Relaxed structures from a DFT study of Mo((CH3)3CN)2 adsorbed on Mo(321)

They can include metastable forms and reference structures, such as a clean host or a free molecule. Learned potentials proposed many of the starting structures, and made any amorphous part.

A slab (C8H18Mo100N2), relaxed in rev-vdW-DF2 with the first 45 atoms held:
128
Lattice="13.6343 0 0 -5.9991 12.2436 0 0 0 27.5" pbc="T T F"
Mo 0 0 6
Mo 2.363 1.36 6
Mo 4.727 2.721 6
Mo 7.09 4.081 6
Mo 9.453 5.442 6
Mo -1.818 6.802 6
Mo 0.545 8.162 6
Mo 2.909 9.523 6
Mo 5.272 10.883 6
Mo 9.271 0.291 6.841
Mo 11.635 1.652 6.841
Mo 0.364 3.012 6.841
Mo 2.727 4.373 6.841
Mo 5.09 5.733 6.841
Mo 7.453 7.093 6.841
Mo -3.818 8.454 6.841
Mo -1.454 9.814 6.841
Mo 0.909 11.175 6.841
Mo 4.908 0.583 7.683
Mo 7.272 1.943 7.683
Mo 9.635 3.304 7.683
Mo -1.636 4.664 7.683
Mo 0.727 6.025 7.683
Mo 3.09 7.385 7.683
Mo 5.454 8.745 7.683
Mo 7.817 10.106 7.683
Mo -3.454 11.466 7.683
Mo 0.545 0.875 8.525
Mo 2.909 2.235 8.525
Mo 5.272 3.595 8.525
Mo 7.635 4.956 8.525
Mo 9.998 6.316 8.525
Mo -1.272 7.677 8.525
Mo 1.091 9.037 8.525
Mo 3.454 10.397 8.525
Mo 5.817 11.758 8.525
Mo 9.817 1.166 9.366
Mo 12.18 2.526 9.366
Mo 0.909 3.887 9.366
Mo 3.272 5.247 9.366
Mo 5.636 6.608 9.366
Mo 7.999 7.968 9.366
Mo -3.272 9.328 9.366
Mo -0.909 10.689 9.366
Mo 1.454 12.049 9.366
Mo 3.092 0.114 10.216
Mo 5.46 1.468 10.187
Mo 7.824 2.833 10.231
Mo 10.183 4.193 10.222
Mo -1.083 5.547 10.213
Mo 1.286 6.915 10.212
Mo 3.645 8.278 10.21
Mo 6.011 9.632 10.211
Mo -5.261 10.997 10.22
Mo 12.393 0.424 11.063
Mo 1.124 1.783 11.073
Mo 3.482 3.129 11.057
Mo 5.836 4.51 11.096
Mo 8.2 5.86 11.085
Mo -3.063 7.218 11.067
Mo -0.701 8.569 11.059
Mo 1.668 9.944 11.075
Mo 4.036 11.304 11.064
Mo 8.011 0.687 11.921
Mo 10.389 2.074 11.904
Mo -0.885 3.429 11.912
Mo 1.481 4.784 11.909
Mo 3.852 6.146 11.921
Mo 6.197 7.536 11.903
Mo 8.577 8.869 11.908
Mo -2.701 10.226 11.909
Mo -0.372 11.579 11.861
Mo 5.988 2.329 12.731
Mo 3.641 0.969 12.764
Mo 10.717 5.062 12.779
Mo -0.538 6.43 12.753
Mo 1.83 7.798 12.755
Mo 4.183 9.15 12.786
Mo 6.549 10.523 12.769
Mo -4.724 11.867 12.769
Mo 8.361 3.712 12.873
Mo 12.873 1.244 13.484
Mo 1.634 2.609 13.498
Mo 8.72 6.706 13.498
Mo -2.552 8.043 13.486
Mo -0.205 9.426 13.478
Mo 2.143 10.768 13.489
Mo 4.548 12.118 13.478
Mo 3.924 3.983 13.616
Mo 6.413 5.371 13.6
Mo 10.916 2.881 14.246
Mo -0.373 4.252 14.235
Mo 1.873 5.624 14.221
Mo 4.389 7.008 14.211
Mo 6.731 8.37 14.219
Mo -4.556 9.683 14.221
Mo -2.148 11.059 14.243
Mo 6.137 0.11 14.324
Mo 8.614 1.556 14.29
Mo 6.338 2.985 15.028
N 5.187 4.69 15.223
N 7.173 1.236 15.779
H 2.916 5.79 16.513
H 4.236 7.058 16.482
H 2.258 11.075 16.533
C 4.949 4.974 16.68
H 9.476 0.113 16.763
H 3.45 3.399 16.861
C 3.91 6.075 16.907
H 6.618 6.356 16.88
H -0.154 11.486 17.106
C 7.421 0.749 17.173
H 5.108 2.831 17.157
H 7.068 4.668 17.155
C 2.538 11.936 17.162
C 4.413 3.681 17.315
C 6.272 5.411 17.327
H 8.736 2.426 17.623
C 6.14 0.106 17.728
H 5.3 0.815 17.743
H 3.781 6.275 17.983
C 7.863 1.92 18.062
H 7.058 2.658 18.187
H 2.727 11.574 18.185
H 4.292 3.788 18.404
H 6.152 5.548 18.413
H 0.305 11.987 18.755
H 8.139 1.555 19.063

A slab (C8H18Mo100N2), relaxed in rev-vdW-DF2 with the first 45 atoms held:
128
Lattice="13.6343 0 0 -5.9991 12.2436 0 0 0 27.5" pbc="T T F"
Mo 0 0 6
Mo 2.363 1.36 6
Mo 4.727 2.721 6
Mo 7.09 4.081 6
Mo 9.453 5.442 6
Mo -1.818 6.802 6
Mo 0.545 8.162 6
Mo 2.909 9.523 6
Mo 5.272 10.883 6
Mo 9.271 0.291 6.841
Mo 11.635 1.652 6.841
Mo 0.364 3.012 6.841
Mo 2.727 4.373 6.841
Mo 5.09 5.733 6.841
Mo 7.453 7.093 6.841
Mo -3.818 8.454 6.841
Mo -1.454 9.814 6.841
Mo 0.909 11.175 6.841
Mo 4.908 0.583 7.683
Mo 7.272 1.943 7.683
Mo 9.635 3.304 7.683
Mo -1.636 4.664 7.683
Mo 0.727 6.025 7.683
Mo 3.09 7.385 7.683
Mo 5.454 8.745 7.683
Mo 7.817 10.106 7.683
Mo -3.454 11.466 7.683
Mo 0.545 0.875 8.525
Mo 2.909 2.235 8.525
Mo 5.272 3.595 8.525
Mo 7.635 4.956 8.525
Mo 9.998 6.316 8.525
Mo -1.272 7.677 8.525
Mo 1.091 9.037 8.525
Mo 3.454 10.397 8.525
Mo 5.817 11.758 8.525
Mo 9.817 1.166 9.366
Mo 12.18 2.526 9.366
Mo 0.909 3.887 9.366
Mo 3.272 5.247 9.366
Mo 5.636 6.608 9.366
Mo 7.999 7.968 9.366
Mo -3.272 9.328 9.366
Mo -0.909 10.689 9.366
Mo 1.454 12.049 9.366
Mo 3.102 0.114 10.218
Mo 5.456 1.475 10.217
Mo 7.823 2.828 10.187
Mo 10.187 4.195 10.232
Mo -1.089 5.553 10.223
Mo 1.279 6.908 10.213
Mo 3.649 8.275 10.211
Mo 6.01 9.638 10.209
Mo -5.261 10.993 10.21
Mo 12.399 0.422 11.061
Mo 1.124 1.786 11.063
Mo 3.489 3.145 11.073
Mo 5.848 4.493 11.058
Mo 8.199 5.873 11.097
Mo -3.074 7.22 11.09
Mo -0.703 8.577 11.068
Mo 1.661 9.929 11.058
Mo 4.032 11.303 11.074
Mo 7.99 0.693 11.86
Mo 10.377 2.045 11.919
Mo -0.881 3.434 11.903
Mo 1.478 4.79 11.912
Mo 3.845 6.144 11.909
Mo 6.217 7.51 11.922
Mo 8.562 8.896 11.905
Mo -2.693 10.23 11.906
Mo -0.34 11.588 11.907
Mo 8.353 3.687 12.726
Mo 4.19 9.156 12.749
Mo 3.643 0.986 12.769
Mo 6.008 2.331 12.768
Mo -0.557 6.421 12.781
Mo 1.82 7.789 12.752
Mo 6.549 10.507 12.788
Mo -4.719 11.888 12.763
Mo 10.718 5.072 12.878
Mo 12.909 1.231 13.481
Mo 1.602 2.606 13.483
Mo 3.999 3.972 13.493
Mo -2.555 8.063 13.504
Mo -0.194 9.405 13.486
Mo 2.157 10.786 13.471
Mo 4.513 12.123 13.486
Mo 6.3 5.354 13.626
Mo 8.764 6.73 13.613
Mo -0.354 4.239 14.244
Mo 1.991 5.615 14.235
Mo 4.236 6.979 14.212
Mo 6.739 8.405 14.23
Mo -4.529 9.74 14.21
Mo -2.184 11.05 14.221
Mo 6.217 0.176 14.252
Mo 8.495 1.46 14.324
Mo 10.982 2.899 14.282
Mo 8.711 4.314 15.03
N 7.581 6.002 15.252
N 9.544 2.575 15.779
H 5.752 7.866 16.231
H 11.15 0.496 16.54
H 7.443 8.55 16.515
H 5.335 5.427 16.716
C 7.3 6.365 16.684
H 3.45 12.238 16.743
C 6.708 7.771 16.817
H 9.34 7.055 17.027
H 6.652 4.319 17.117
C 10.247 0.634 17.157
C 9.82 2.11 17.174
H 11.884 2.814 17.188
C 6.297 5.353 17.252
H 9.086 5.343 17.442
C 8.623 6.345 17.466
H 7.711 1.714 17.557
C 10.959 2.948 17.773
H 10.715 4.021 17.775
H 6.422 8 17.855
C 8.551 2.251 18.025
H 8.266 3.306 18.144
H 10.467 0.291 18.181
H 6.124 5.527 18.326
H 8.458 6.603 18.524
H 11.16 2.636 18.81
H 8.713 1.833 19.03

A slab (C8H18Mo100N2), relaxed in rev-vdW-DF2 with the first 45 atoms held:
128
Lattice="13.6343 0 0 -5.9991 12.2436 0 0 0 27.5" pbc="T T F"
Mo 0 0 6
Mo 2.363 1.36 6
Mo 4.727 2.721 6
Mo 7.09 4.081 6
Mo 9.453 5.442 6
Mo -1.818 6.802 6
Mo 0.545 8.162 6
Mo 2.909 9.523 6
Mo 5.272 10.883 6
Mo 9.271 0.291 6.841
Mo 11.635 1.652 6.841
Mo 0.364 3.012 6.841
Mo 2.727 4.373 6.841
Mo 5.09 5.733 6.841
Mo 7.453 7.093 6.841
Mo -3.818 8.454 6.841
Mo -1.454 9.814 6.841
Mo 0.909 11.175 6.841
Mo 4.908 0.583 7.683
Mo 7.272 1.943 7.683
Mo 9.635 3.304 7.683
Mo -1.636 4.664 7.683
Mo 0.727 6.025 7.683
Mo 3.09 7.385 7.683
Mo 5.454 8.745 7.683
Mo 7.817 10.106 7.683
Mo -3.454 11.466 7.683
Mo 0.545 0.875 8.525
Mo 2.909 2.235 8.525
Mo 5.272 3.595 8.525
Mo 7.635 4.956 8.525
Mo 9.998 6.316 8.525
Mo -1.272 7.677 8.525
Mo 1.091 9.037 8.525
Mo 3.454 10.397 8.525
Mo 5.817 11.758 8.525
Mo 9.817 1.166 9.366
Mo 12.18 2.526 9.366
Mo 0.909 3.887 9.366
Mo 3.272 5.247 9.366
Mo 5.636 6.608 9.366
Mo 7.999 7.968 9.366
Mo -3.272 9.328 9.366
Mo -0.909 10.689 9.366
Mo 1.454 12.049 9.366
Mo 3.092 0.114 10.216
Mo 5.46 1.468 10.187
Mo 7.824 2.833 10.231
Mo 10.183 4.193 10.222
Mo -1.083 5.548 10.213
Mo 1.286 6.915 10.212
Mo 3.645 8.278 10.21
Mo 6.011 9.633 10.211
Mo -5.261 10.998 10.22
Mo 12.393 0.425 11.063
Mo 1.124 1.784 11.073
Mo 3.482 3.13 11.057
Mo 5.836 4.511 11.096
Mo 8.2 5.86 11.085
Mo -3.063 7.218 11.067
Mo -0.701 8.569 11.059
Mo 1.667 9.944 11.075
Mo 4.036 11.305 11.063
Mo 8.011 0.687 11.921
Mo 10.39 2.074 11.904
Mo -0.884 3.429 11.912
Mo 1.482 4.784 11.91
Mo 3.852 6.146 11.921
Mo 6.197 7.537 11.903
Mo 8.577 8.87 11.908
Mo -2.701 10.227 11.909
Mo -0.372 11.579 11.861
Mo 5.989 2.33 12.732
Mo 3.642 0.97 12.764
Mo 10.717 5.062 12.779
Mo -0.538 6.43 12.754
Mo 1.83 7.798 12.755
Mo 4.184 9.151 12.785
Mo 6.549 10.524 12.768
Mo -4.723 11.868 12.769
Mo 8.362 3.713 12.873
Mo 12.873 1.244 13.484
Mo 1.635 2.61 13.498
Mo 8.72 6.707 13.498
Mo -2.552 8.044 13.486
Mo -0.205 9.426 13.478
Mo 2.143 10.768 13.489
Mo 4.548 12.119 13.478
Mo 3.926 3.985 13.62
Mo 6.414 5.373 13.6
Mo 10.916 2.882 14.246
Mo -0.373 4.252 14.235
Mo 1.875 5.623 14.221
Mo 4.39 7.011 14.212
Mo 6.732 8.371 14.219
Mo -4.556 9.684 14.221
Mo -2.148 11.059 14.243
Mo 6.138 0.111 14.323
Mo 8.615 1.556 14.29
Mo 6.341 2.985 15.03
N 5.193 4.693 15.226
N 7.174 1.235 15.779
H 2.936 5.811 16.522
H 4.264 7.072 16.484
H 2.212 11.054 16.53
H 9.46 0.066 16.743
C 4.966 4.984 16.682
H 3.463 3.415 16.883
C 3.934 6.091 16.912
H 6.645 6.358 16.863
H 7.086 4.668 17.149
H -0.182 11.516 17.123
C 7.424 0.746 17.172
H 5.123 2.845 17.165
C 2.518 11.911 17.154
C 4.431 3.696 17.327
C 6.295 5.418 17.319
H 8.78 2.396 17.605
C 6.135 0.132 17.74
H 5.309 0.858 17.76
H 3.811 6.293 17.989
C 7.897 1.911 18.052
H 7.109 2.668 18.176
H 2.71 11.547 18.176
H 4.319 3.807 18.417
H 6.18 5.563 18.405
H 0.301 12.013 18.766
H 8.171 1.546 19.053

A slab (C8H18Mo100N2), relaxed in rev-vdW-DF2 with the first 45 atoms held:
128
Lattice="13.6343 0 0 -5.9991 12.2436 0 0 0 27.5" pbc="T T F"
Mo 0 0 6
Mo 2.363 1.36 6
Mo 4.727 2.721 6
Mo 7.09 4.081 6
Mo 9.453 5.442 6
Mo -1.818 6.802 6
Mo 0.545 8.162 6
Mo 2.909 9.523 6
Mo 5.272 10.883 6
Mo 9.271 0.291 6.841
Mo 11.635 1.652 6.841
Mo 0.364 3.012 6.841
Mo 2.727 4.373 6.841
Mo 5.09 5.733 6.841
Mo 7.453 7.093 6.841
Mo -3.818 8.454 6.841
Mo -1.454 9.814 6.841
Mo 0.909 11.175 6.841
Mo 4.908 0.583 7.683
Mo 7.272 1.943 7.683
Mo 9.635 3.304 7.683
Mo -1.636 4.664 7.683
Mo 0.727 6.025 7.683
Mo 3.09 7.385 7.683
Mo 5.454 8.745 7.683
Mo 7.817 10.106 7.683
Mo -3.454 11.466 7.683
Mo 0.545 0.875 8.525
Mo 2.909 2.235 8.525
Mo 5.272 3.595 8.525
Mo 7.635 4.956 8.525
Mo 9.998 6.316 8.525
Mo -1.272 7.677 8.525
Mo 1.091 9.037 8.525
Mo 3.454 10.397 8.525
Mo 5.817 11.758 8.525
Mo 9.817 1.166 9.366
Mo 12.18 2.526 9.366
Mo 0.909 3.887 9.366
Mo 3.272 5.247 9.366
Mo 5.636 6.608 9.366
Mo 7.999 7.968 9.366
Mo -3.272 9.328 9.366
Mo -0.909 10.689 9.366
Mo 1.454 12.049 9.366
Mo 3.1 0.113 10.218
Mo 5.458 1.478 10.215
Mo 7.824 2.825 10.197
Mo 10.188 4.19 10.229
Mo -1.086 5.552 10.219
Mo 1.282 6.909 10.214
Mo 3.648 8.276 10.214
Mo 6.008 9.639 10.213
Mo -5.261 10.996 10.214
Mo 8.207 5.869 11.05
Mo 12.396 0.421 11.07
Mo 1.122 1.782 11.063
Mo 3.484 3.138 11.073
Mo 5.85 4.496 11.071
Mo -3.078 7.218 11.085
Mo -0.693 8.577 11.062
Mo 1.665 9.934 11.064
Mo 4.029 11.303 11.069
Mo 7.995 0.704 11.869
Mo 10.364 2.063 11.928
Mo -0.883 3.43 11.915
Mo 1.479 4.788 11.911
Mo 3.841 6.147 11.903
Mo 6.222 7.5 11.914
Mo 8.566 8.89 11.902
Mo -2.705 10.233 11.911
Mo -0.338 11.585 11.9
Mo 3.643 0.975 12.772
Mo 6.02 2.323 12.767
Mo 8.36 3.721 12.773
Mo 10.732 5.08 12.819
Mo -0.541 6.415 12.784
Mo 1.832 7.784 12.767
Mo 4.198 9.15 12.758
Mo 6.559 10.502 12.769
Mo -4.727 11.877 12.777
Mo 12.899 1.231 13.487
Mo 1.6 2.6 13.489
Mo 3.968 3.944 13.489
Mo 6.314 5.303 13.515
Mo -2.528 8.079 13.463
Mo -0.195 9.404 13.485
Mo 2.157 10.782 13.469
Mo 4.518 12.129 13.467
Mo 8.738 6.747 13.638
Mo 6.21 0.173 14.243
Mo -0.354 4.244 14.248
Mo 2.016 5.604 14.229
Mo 4.353 6.947 14.227
Mo 6.652 8.336 14.209
Mo -4.522 9.731 14.244
Mo -2.169 11.055 14.223
Mo 8.496 1.452 14.338
Mo 10.95 2.908 14.296
Mo 8.837 4.449 15.155
N 8.777 6.34 15.61
N 9.45 2.621 15.798
H -3.636 8.753 16.221
H 8.168 9.002 16.261
H 10.275 0.118 16.643
H 8.494 0.255 16.75
C 9.053 8.539 16.772
C 8.853 7.021 16.913
H 11.746 2.069 17.146
H -2.65 6.621 17.115
H 6.685 7.175 17.098
C 9.45 0.583 17.204
C 9.571 2.114 17.198
H 7.456 2.427 17.623
C 10.058 6.466 17.69
C 7.538 6.771 17.672
C 10.943 2.504 17.763
H 11.079 3.595 17.776
H 7.358 5.695 17.807
H 9.13 9.028 17.754
H 9.942 5.387 17.864
C 8.435 2.711 18.04
H 8.494 3.811 18.059
H 9.47 0.2 18.237
H 10.156 6.96 18.669
H 7.558 7.254 18.662
H 11.054 2.125 18.791
H 8.489 2.358 19.081
